Relaxed structures from a DFT study of Cl substituting for Sc at the Σ3 (112)[1-10] symmetric tilt grain boundary in L12 Al3Sc

They can include metastable forms and reference structures, such as a clean host or a free molecule. Learned potentials proposed many of the starting structures, and made any amorphous part.

A periodic cell (Al180ClSc59), relaxed in r2SCAN with the first 40 atoms held:
240
Lattice="11.5587 7.0782 0 -11.5587 7.0782 0 0 0 25.6101" pbc="T T T"
Sc 0 2.244 0.125
Sc 0 9.322 0.125
Al -7.167 4.613 0.354
Al -4.392 4.613 0.354
Al 4.392 4.613 0.354
Al 7.167 4.613 0.354
Al -1.486 4.699 0.416
Al 1.485 4.699 0.416
Al -1.486 11.777 0.416
Al 1.485 11.777 0.416
Sc -2.957 2.21 0.86
Sc 2.957 2.21 0.86
Al -5.78 9.195 0.866
Al 5.779 9.195 0.866
Sc -2.957 9.288 0.86
Sc 2.957 9.288 0.86
Al -10.169 7.025 1.826
Al -1.39 7.025 1.826
Al 1.39 7.025 1.826
Al 10.169 7.025 1.826
Al -7.186 6.944 1.862
Al -4.374 6.944 1.862
Al 4.373 6.943 1.862
Al 7.185 6.943 1.862
Al -5.78 4.835 23.697
Sc -2.883 4.805 23.654
Sc 2.883 4.805 23.654
Al 5.779 4.835 23.697
Sc -2.883 11.883 23.654
Sc 2.883 11.883 23.654
Al 0 4.733 23.753
Al 0 11.811 23.753
Al -9.997 7.127 24.718
Al -1.562 7.127 24.718
Al 1.562 7.127 24.718
Al 9.997 7.127 24.718
Al -7.208 7.172 24.718
Al -4.351 7.172 24.718
Al 4.351 7.172 24.718
Al 7.208 7.172 24.718
Al -2.9 4.563 2.742
Al 2.902 4.562 2.741
Al -2.899 11.638 2.741
Al 2.902 11.637 2.741
Sc -5.779 4.553 2.774
Sc 0.001 4.607 2.774
Sc 5.78 4.553 2.773
Sc 0.002 11.682 2.772
Al -1.423 2.209 3.404
Al 1.424 2.21 3.405
Al -1.422 9.286 3.41
Al 1.424 9.287 3.412
Al -7.22 9.267 3.467
Al -4.334 9.268 3.468
Al 4.336 9.267 3.467
Al 7.222 9.269 3.468
Sc -8.671 6.946 4.348
Sc 8.674 6.948 4.348
Al 0.002 6.966 4.348
Al 0.001 14.043 4.342
Al -5.777 6.945 4.351
Sc 2.884 6.95 4.354
Al 5.778 6.946 4.351
Sc -2.881 6.951 4.356
Al -7.222 4.59 5.222
Al -4.332 4.593 5.221
Al -1.441 4.603 5.216
Al 1.446 4.601 5.215
Al 4.336 4.592 5.222
Al 7.226 4.59 5.221
Al -1.444 11.676 5.213
Al 1.448 11.675 5.212
Al -2.882 2.228 5.973
Sc 0.002 2.233 5.959
Al 2.885 2.229 5.974
Sc -5.775 9.293 5.99
Al -2.879 9.306 5.982
Sc 0.002 9.31 5.975
Al 2.883 9.307 5.982
Sc 5.778 9.294 5.99
Al 10.119 6.937 6.849
Al -10.114 6.936 6.85
Al -7.222 6.922 6.851
Al -4.322 6.928 6.859
Al -1.438 6.939 6.869
Al 1.443 6.937 6.869
Al 4.326 6.928 6.858
Al 7.224 6.923 6.851
Al -5.776 4.563 7.745
Sc -2.895 4.579 7.746
Al 0.002 4.586 7.742
Sc 2.9 4.578 7.746
Al 5.78 4.564 7.745
Al 0.002 11.66 7.732
Sc 2.897 11.65 7.752
Sc -2.893 11.651 7.752
Al -1.433 2.202 8.443
Al 1.438 2.203 8.443
Al -7.222 9.265 8.446
Al 7.224 9.265 8.447
Al -4.328 9.266 8.466
Al -1.433 9.285 8.477
Al 1.436 9.284 8.478
Al 4.331 9.265 8.464
Sc -5.764 6.919 9.347
Sc 5.767 6.919 9.346
Al -8.645 6.909 9.351
Al -2.885 6.914 9.394
Sc 0.001 6.945 9.403
Al 2.888 6.912 9.395
Al 8.649 6.91 9.353
Sc 0.002 14.006 9.375
Al -1.488 11.723 10.345
Al 1.494 11.721 10.346
Al -1.453 4.641 10.388
Al 1.459 4.643 10.392
Al -7.194 4.639 10.486
Al -4.328 4.629 10.469
Al 4.334 4.627 10.463
Al 7.199 4.641 10.485
Sc -2.885 2.218 10.797
Sc 2.889 2.218 10.797
Sc -2.891 9.328 10.842
Sc 2.894 9.326 10.844
Al 0.001 2.284 10.889
Al -5.782 9.304 10.88
Al 5.783 9.305 10.88
Al 0.002 9.369 10.959
Al -9.98 6.949 11.863
Al 9.986 6.947 11.861
Al -7.187 6.978 11.918
Al -4.305 6.96 11.93
Al -1.514 7.007 11.946
Al 1.515 7.006 11.947
Al 4.307 6.958 11.931
Al 7.19 6.979 11.917
Sc 0.003 11.903 12.911
Al -1.54 2.248 13.138
Al 1.546 2.249 13.139
Al -7.183 9.633 13.124
Al 7.187 9.627 13.125
Al -4.401 9.525 13.151
Al -1.492 9.475 13.218
Al 1.498 9.475 13.219
Al 4.403 9.522 13.152
Cl 0.005 4.335 13.548
Sc -2.763 4.88 13.697
Sc 2.76 4.88 13.701
Al -5.705 4.995 13.652
Al 5.709 4.998 13.653
Sc -2.988 11.954 13.665
Sc 2.992 11.951 13.669
Al -10.189 7.106 14.627
Al 10.193 7.108 14.628
Al -7.175 7.26 14.643
Al 7.177 7.259 14.644
Al -4.35 7.226 14.685
Al -1.419 7.222 14.689
Al 1.424 7.222 14.692
Al 4.355 7.225 14.686
Sc 0.002 2.535 15.546
Al -2.875 2.554 15.54
Al 2.878 2.555 15.541
Sc -5.793 9.635 15.572
Al -2.908 9.606 15.552
Sc 0.002 9.577 15.595
Al 2.91 9.606 15.552
Sc 5.797 9.634 15.571
Al -1.429 11.954 16.22
Al 1.434 11.955 16.22
Al -7.202 4.913 16.276
Al -4.326 4.913 16.293
Al 4.327 4.912 16.294
Al 7.203 4.915 16.276
Al -1.476 4.887 16.404
Al 1.477 4.889 16.406
Al 0.001 0.128 17.136
Sc -8.678 7.222 17.147
Sc 8.679 7.222 17.146
Al -5.783 7.229 17.161
Sc -2.891 7.235 17.204
Al 0.001 7.212 17.187
Sc 2.892 7.234 17.205
Al 5.785 7.229 17.159
Al -1.435 2.48 18.042
Al 1.436 2.481 18.044
Al -7.236 9.582 18.034
Al -4.342 9.578 18.04
Al -1.442 9.57 18.046
Al 1.444 9.57 18.047
Al 4.341 9.579 18.038
Al 7.236 9.583 18.033
Al -2.889 4.848 18.822
Al 2.889 4.848 18.823
Sc -5.783 4.868 18.813
Sc 0.001 4.854 18.848
Sc 5.783 4.869 18.812
Al -2.882 11.934 18.792
Sc 0.001 11.934 18.783
Al 2.881 11.934 18.792
Al -10.118 7.213 19.674
Al -7.237 7.227 19.667
Al -4.335 7.231 19.679
Al -1.439 7.228 19.705
Al 1.438 7.228 19.706
Al 4.337 7.231 19.68
Al 7.237 7.228 19.666
Al 10.118 7.215 19.673
Sc -2.894 2.486 20.583
Al 0 2.475 20.569
Sc 2.892 2.485 20.585
Al -5.781 9.584 20.563
Sc -2.897 9.569 20.582
Al 0.001 9.564 20.57
Sc 2.897 9.57 20.582
Al 5.781 9.584 20.564
Al -1.434 4.85 21.301
Al -7.233 4.879 21.279
Al -4.338 4.872 21.288
Al 1.434 4.851 21.301
Al 4.338 4.872 21.289
Al 7.233 4.879 21.278
Al -1.432 11.932 21.285
Al 1.431 11.932 21.285
Sc -5.782 7.22 22.147
Sc 5.782 7.22 22.147
Sc 0 0.108 22.213
Al -8.656 7.211 22.195
Al -2.906 7.217 22.201
Sc 0 7.189 22.226
Al 2.905 7.216 22.202
Al 8.656 7.212 22.194
Al -1.496 2.387 23.189
Al 1.495 2.386 23.19
Al -1.497 9.468 23.192
Al 1.495 9.467 23.191
Al -7.2 9.498 23.302
Al -4.36 9.499 23.303
Al 4.358 9.499 23.306
Al 7.197 9.5 23.3

A periodic cell (Al180ClSc59), relaxed in r2SCAN with the first 40 atoms held:
240
Lattice="11.5587 7.0782 0 -11.5587 7.0782 0 0 0 25.6101" pbc="T T T"
Sc 0 2.244 0.125
Sc 0 9.322 0.125
Al -7.167 4.613 0.354
Al -4.392 4.613 0.354
Al 4.392 4.613 0.354
Al 7.167 4.613 0.354
Al -1.486 4.699 0.416
Al 1.485 4.699 0.416
Al -1.486 11.777 0.416
Al 1.485 11.777 0.416
Sc -2.957 2.21 0.86
Sc 2.957 2.21 0.86
Al -5.78 9.195 0.866
Al 5.779 9.195 0.866
Sc -2.957 9.288 0.86
Sc 2.957 9.288 0.86
Al -10.169 7.025 1.826
Al -1.39 7.025 1.826
Al 1.39 7.025 1.826
Al 10.169 7.025 1.826
Al -7.186 6.944 1.862
Al -4.374 6.944 1.862
Al 4.373 6.943 1.862
Al 7.185 6.943 1.862
Al -5.78 4.835 23.697
Sc -2.883 4.805 23.654
Sc 2.883 4.805 23.654
Al 5.779 4.835 23.697
Sc -2.883 11.883 23.654
Sc 2.883 11.883 23.654
Al 0 4.733 23.753
Al 0 11.811 23.753
Al -9.997 7.127 24.718
Al -1.562 7.127 24.718
Al 1.562 7.127 24.718
Al 9.997 7.127 24.718
Al -7.208 7.172 24.718
Al -4.351 7.172 24.718
Al 4.351 7.172 24.718
Al 7.208 7.172 24.718
Al -2.899 4.573 2.746
Al 2.899 4.574 2.74
Al -2.899 11.654 2.736
Al 2.906 11.654 2.74
Sc -5.777 4.564 2.778
Sc -0.001 4.616 2.777
Sc 5.778 4.563 2.773
Sc 0.005 11.695 2.774
Al -1.422 2.221 3.407
Al 1.424 2.223 3.409
Al -1.42 9.297 3.398
Al 1.427 9.3 3.402
Al -7.223 9.279 3.464
Al -4.336 9.279 3.463
Al 4.338 9.28 3.469
Al 7.223 9.281 3.471
Al 0 6.981 4.345
Al 5.78 6.966 4.349
Al 0.005 14.064 4.347
Sc -8.67 6.97 4.356
Al -5.778 6.962 4.353
Sc -2.884 6.968 4.358
Sc 2.882 6.968 4.355
Sc 8.678 6.969 4.355
Al -7.216 4.618 5.231
Al -4.33 4.614 5.231
Al -1.447 4.622 5.223
Al 1.438 4.626 5.22
Al 4.323 4.609 5.209
Al 7.224 4.612 5.206
Al -1.435 11.7 5.199
Al 1.465 11.696 5.204
Al -2.88 2.26 5.985
Sc 0.001 2.259 5.979
Al 2.885 2.259 5.987
Sc -5.777 9.314 5.987
Al -2.878 9.327 5.975
Sc 0.005 9.329 5.958
Al 2.886 9.337 5.983
Sc 5.781 9.319 6.003
Al 7.235 6.967 6.848
Al -10.103 6.974 6.862
Al -7.222 6.962 6.865
Al -4.327 6.957 6.864
Al -1.44 6.966 6.868
Al 1.435 6.969 6.867
Al 4.324 6.957 6.852
Al 10.126 6.982 6.856
Al 5.765 4.61 7.682
Sc -2.881 11.691 7.688
Al 0.035 11.709 7.665
Al -5.774 4.601 7.765
Sc -2.894 4.615 7.773
Al -0.005 4.62 7.752
Sc 2.882 4.615 7.75
Sc 2.911 11.693 7.764
Al -1.437 2.244 8.48
Al 1.445 2.255 8.482
Al -7.209 9.325 8.482
Al -4.318 9.305 8.467
Al -1.428 9.319 8.459
Al 1.425 9.336 8.478
Al 4.326 9.303 8.47
Al 7.234 9.293 8.475
Sc 5.769 6.958 9.329
Al 8.67 6.914 9.415
Al -8.639 6.966 9.39
Sc -5.773 6.97 9.355
Al -2.907 6.98 9.409
Sc -0.01 6.982 9.409
Al 2.892 6.965 9.375
Sc 0.028 14.071 9.386
Al -1.296 11.714 10.049
Al 7.087 4.616 10.105
Al -1.497 4.685 10.384
Al 1.494 4.7 10.363
Al 1.518 11.781 10.397
Al -7.194 4.672 10.499
Al -4.353 4.665 10.505
Al 4.336 4.676 10.488
Sc 2.877 9.36 10.849
Sc -2.896 2.25 10.86
Sc 2.905 2.285 10.863
Al 0.007 2.372 10.941
Al 5.765 9.332 10.894
Al -5.74 9.376 10.925
Sc -2.854 9.435 10.884
Al 0.006 9.424 10.958
Al -9.991 7.025 11.927
Al -7.197 7.002 11.928
Al -4.354 6.974 11.931
Al -1.593 6.985 11.907
Al 4.317 6.991 11.924
Al 7.126 7.009 11.902
Al 1.546 7.055 11.919
Al 10.153 7.189 11.893
Cl -2.68 11.704 12.537
Sc 0.015 4.843 12.926
Sc -0.16 11.906 12.947
Al -1.478 2.426 13.236
Al 1.481 2.368 13.23
Al 1.477 9.493 13.238
Al 4.379 9.542 13.167
Al 7.158 9.522 13.174
Al -7.133 9.596 13.166
Al -1.434 9.288 13.296
Al -4.355 9.462 13.251
Al -5.794 4.945 13.684
Sc -2.968 4.854 13.673
Sc 2.952 4.885 13.676
Sc 2.932 11.957 13.658
Al 5.801 4.997 13.782
Al -10.216 7.123 14.632
Al 1.397 7.144 14.64
Al 10.136 7.146 14.626
Al -1.366 7.048 14.677
Al -7.193 7.224 14.664
Al -4.381 7.176 14.694
Al 4.377 7.219 14.68
Al 7.217 7.168 14.657
Al -2.901 2.488 15.552
Sc 0.009 2.477 15.595
Al 2.907 2.517 15.555
Sc 0.012 9.511 15.624
Sc -5.779 9.588 15.616
Al -2.882 9.6 15.552
Al 2.897 9.591 15.563
Sc 5.771 9.592 15.593
Al -1.435 4.833 16.248
Al 1.426 4.865 16.233
Al 7.259 4.869 16.239
Al -1.438 11.929 16.171
Al 1.401 11.93 16.213
Al -7.23 4.878 16.276
Al -4.343 4.865 16.291
Al 4.338 4.88 16.296
Al -0.01 0.093 17.155
Sc -8.686 7.189 17.155
Al -5.783 7.189 17.168
Sc -2.883 7.182 17.178
Al 0.002 7.161 17.183
Sc 2.884 7.192 17.176
Al 5.784 7.186 17.16
Sc 8.675 7.191 17.173
Al -1.444 2.451 18.033
Al 1.449 2.457 18.037
Al -7.228 9.546 18.047
Al -4.333 9.541 18.046
Al -1.441 9.53 18.044
Al 1.446 9.534 18.047
Al 4.33 9.546 18.043
Al 7.222 9.54 18.037
Sc -5.781 4.839 18.81
Al -2.884 4.82 18.803
Sc 0 4.815 18.794
Al 2.882 4.824 18.804
Sc 5.779 4.84 18.815
Al -2.88 11.901 18.788
Sc 0.002 11.899 18.79
Al 2.88 11.904 18.795
Al -10.121 7.19 19.676
Al -7.236 7.202 19.67
Al -4.328 7.201 19.674
Al -1.439 7.188 19.687
Al 1.44 7.187 19.688
Al 4.329 7.204 19.673
Al 7.228 7.2 19.668
Al 10.12 7.186 19.678
Sc -2.894 2.466 20.572
Al 0.001 2.458 20.561
Sc 2.894 2.47 20.578
Sc -2.895 9.549 20.57
Al -0.001 9.538 20.565
Al -5.78 9.563 20.565
Sc 2.892 9.551 20.577
Al 5.778 9.566 20.564
Al -1.433 4.833 21.289
Al 1.432 4.835 21.289
Al -7.231 4.861 21.279
Al -4.329 4.859 21.279
Al 4.33 4.86 21.283
Al 7.231 4.859 21.279
Al -1.433 11.912 21.286
Al 1.431 11.915 21.287
Sc -5.781 7.206 22.146
Sc 5.78 7.208 22.145
Sc -0.001 0.098 22.214
Al -8.657 7.203 22.194
Al -2.904 7.203 22.191
Sc 0.001 7.175 22.22
Al 2.904 7.203 22.194
Al 8.655 7.202 22.191
Al -1.495 2.383 23.181
Al 1.493 2.383 23.183
Al -1.496 9.462 23.18
Al 1.493 9.462 23.183
Al -7.201 9.495 23.293
Al -4.36 9.495 23.288
Al 4.357 9.495 23.295
Al 7.199 9.495 23.292

A periodic cell (Al180ClSc59), relaxed in r2SCAN with the first 40 atoms held:
240
Lattice="11.5587 7.0782 0 -11.5587 7.0782 0 0 0 25.6101" pbc="T T T"
Sc 0 2.244 0.125
Sc 0 9.322 0.125
Al -7.167 4.613 0.354
Al -4.392 4.613 0.354
Al 4.392 4.613 0.354
Al 7.167 4.613 0.354
Al -1.486 4.699 0.416
Al 1.485 4.699 0.416
Al -1.486 11.777 0.416
Al 1.485 11.777 0.416
Sc -2.957 2.21 0.86
Sc 2.957 2.21 0.86
Al -5.78 9.195 0.866
Al 5.779 9.195 0.866
Sc -2.957 9.288 0.86
Sc 2.957 9.288 0.86
Al -10.169 7.025 1.826
Al -1.39 7.025 1.826
Al 1.39 7.025 1.826
Al 10.169 7.025 1.826
Al -7.186 6.944 1.862
Al -4.374 6.944 1.862
Al 4.373 6.943 1.862
Al 7.185 6.943 1.862
Al -5.78 4.835 23.697
Sc -2.883 4.805 23.654
Sc 2.883 4.805 23.654
Al 5.779 4.835 23.697
Sc -2.883 11.883 23.654
Sc 2.883 11.883 23.654
Al 0 4.733 23.753
Al 0 11.811 23.753
Al -9.997 7.127 24.718
Al -1.562 7.127 24.718
Al 1.562 7.127 24.718
Al 9.997 7.127 24.718
Al -7.208 7.172 24.718
Al -4.351 7.172 24.718
Al 4.351 7.172 24.718
Al 7.208 7.172 24.718
Al -2.902 4.574 2.749
Al 2.894 4.57 2.739
Al 2.903 11.646 2.74
Al -2.901 11.652 2.73
Sc -5.78 4.557 2.774
Sc -0.003 4.614 2.777
Sc 5.774 4.558 2.766
Sc 0.002 11.69 2.772
Al -1.427 2.22 3.408
Al 1.418 2.22 3.409
Al -1.425 9.294 3.409
Al 1.421 9.297 3.41
Al -7.228 9.275 3.463
Al -4.337 9.276 3.466
Al 4.333 9.275 3.47
Al 7.221 9.278 3.471
Sc -8.674 6.963 4.349
Al -5.781 6.956 4.347
Al 5.771 6.956 4.347
Al 0.001 14.058 4.344
Sc -2.886 6.97 4.378
Al -0.006 6.981 4.352
Sc 2.872 6.965 4.351
Sc 8.675 6.962 4.355
Al -7.224 4.604 5.224
Al -4.332 4.609 5.229
Al -1.45 4.624 5.229
Al 1.434 4.619 5.223
Al 4.308 4.601 5.199
Al 7.219 4.598 5.186
Al -1.44 11.69 5.193
Al 1.454 11.689 5.207
Al 2.871 2.25 5.981
Al -2.887 2.256 5.985
Sc -0.013 2.254 5.975
Sc -5.789 9.302 5.982
Al -2.888 9.32 6.004
Sc -0.007 9.33 5.98
Al 2.876 9.326 5.987
Sc 5.777 9.308 5.997
Al -7.237 6.947 6.849
Al 4.307 6.952 6.848
Al 7.227 6.962 6.844
Al -10.117 6.962 6.857
Al -4.329 6.958 6.873
Al -1.448 6.979 6.901
Al 1.428 6.964 6.872
Al 10.119 6.974 6.86
Al 5.747 4.604 7.61
Sc -2.885 11.692 7.644
Al -5.778 4.576 7.745
Al 0.019 11.7 7.688
Sc -2.899 4.618 7.781
Al -0.012 4.615 7.757
Sc 2.889 4.6 7.771
Sc 2.899 11.675 7.761
Al -1.439 2.238 8.479
Al 1.422 2.24 8.464
Al -7.234 9.292 8.463
Al -4.312 9.31 8.536
Al 1.415 9.322 8.494
Al 4.326 9.29 8.469
Al 7.227 9.281 8.473
Al -1.485 9.343 8.586
Sc -5.802 6.915 9.305
Sc 5.748 6.938 9.326
Al -8.662 6.947 9.368
Al 2.89 6.947 9.388
Al 8.646 6.871 9.412
Sc 0.001 6.969 9.402
Sc 0.009 14.058 9.397
Al -2.919 7.058 9.464
Al 7.008 4.578 9.985
Al -1.298 11.67 10.134
Al -1.52 4.72 10.4
Al 1.465 4.688 10.369
Al 1.532 11.765 10.386
Al -7.183 4.65 10.477
Al -4.361 4.643 10.456
Al 4.345 4.63 10.57
Sc -2.887 2.252 10.849
Sc 2.836 2.262 10.839
Al -0.022 2.342 10.946
Al -5.816 9.219 10.876
Sc 2.907 9.343 10.855
Al 5.787 9.3 10.9
Al -0.006 9.397 10.972
Cl -3.171 10.743 11.583
Al -4.386 6.941 11.908
Al 7.177 6.929 11.911
Al -10.022 7.036 11.911
Al -7.242 6.993 11.898
Al 1.561 7.033 11.919
Al 4.336 6.988 11.936
Al 9.986 6.988 11.924
Al -1.587 7.088 11.908
Sc -0.002 4.823 12.932
Sc 0.026 11.911 12.947
Al -7.148 9.621 13.112
Al -1.483 2.347 13.224
Al 1.478 2.382 13.224
Al -4.422 9.324 13.169
Al -1.353 9.398 13.244
Al 1.526 9.459 13.238
Al 4.407 9.544 13.171
Al 7.181 9.506 13.17
Al -5.766 4.944 13.671
Sc -2.949 4.85 13.651
Sc 2.948 4.875 13.683
Al 5.765 4.991 13.748
Sc 2.972 11.954 13.665
Sc -2.953 11.932 13.833
Al -10.158 7.135 14.631
Al -1.384 7.122 14.632
Al 1.389 7.136 14.642
Al -7.152 7.239 14.638
Al 10.188 7.12 14.659
Al -4.358 7.154 14.701
Al 4.376 7.223 14.687
Al 7.194 7.215 14.699
Al 2.909 2.516 15.547
Al -2.873 9.555 15.508
Al -2.888 2.504 15.561
Sc 0.005 2.461 15.591
Sc 0.039 9.541 15.627
Sc -5.766 9.607 15.586
Al 2.924 9.596 15.57
Sc 5.798 9.59 15.598
Al -1.413 4.856 16.219
Al 1.428 4.858 16.231
Al 1.445 11.947 16.225
Al -7.2 4.887 16.276
Al -4.316 4.866 16.291
Al 4.331 4.879 16.301
Al 7.229 4.867 16.336
Al -1.407 11.925 16.269
Al 0.014 0.1 17.172
Sc -8.653 7.202 17.153
Al -5.765 7.203 17.171
Sc -2.871 7.199 17.165
Al 0.007 7.175 17.174
Sc 2.885 7.197 17.176
Al 5.785 7.198 17.183
Sc 8.685 7.193 17.182
Al -1.435 2.46 18.037
Al 1.454 2.459 18.032
Al -4.326 9.548 18.042
Al -1.431 9.535 18.047
Al 4.344 9.549 18.047
Al 7.235 9.548 18.048
Al -7.22 9.551 18.041
Al 1.463 9.541 18.052
Sc -5.771 4.846 18.811
Al -2.874 4.827 18.8
Sc 0.007 4.823 18.791
Al 2.886 4.829 18.803
Sc 5.782 4.845 18.823
Al -2.873 11.906 18.816
Sc 0.013 11.903 18.797
Al 2.894 11.912 18.797
Al -10.109 7.196 19.678
Al -7.225 7.21 19.667
Al -4.322 7.207 19.67
Al -1.433 7.193 19.685
Al 1.444 7.193 19.686
Al 4.333 7.208 19.677
Al 7.237 7.207 19.678
Al 10.13 7.195 19.685
Sc -2.888 2.472 20.578
Al 0.006 2.464 20.561
Sc 2.898 2.474 20.577
Sc -2.89 9.547 20.585
Al 0.006 9.541 20.564
Al -5.775 9.567 20.56
Sc 2.901 9.553 20.581
Al 5.785 9.572 20.567
Al -1.429 4.838 21.288
Al 1.433 4.837 21.288
Al -7.223 4.865 21.281
Al -4.324 4.865 21.278
Al 4.333 4.863 21.285
Al 7.234 4.862 21.283
Al -1.427 11.915 21.291
Al 1.437 11.918 21.288
Sc -5.776 7.211 22.144
Sc 5.783 7.211 22.148
Sc 0.004 0.101 22.215
Al -8.653 7.206 22.195
Al -2.9 7.203 22.193
Sc 0.003 7.178 22.218
Al 2.907 7.206 22.197
Al 8.66 7.205 22.195
Al -1.492 2.385 23.183
Al 1.495 2.385 23.183
Al -1.494 9.462 23.186
Al 1.498 9.463 23.187
Al -7.199 9.496 23.297
Al -4.358 9.496 23.296
Al 4.361 9.496 23.299
Al 7.201 9.497 23.294
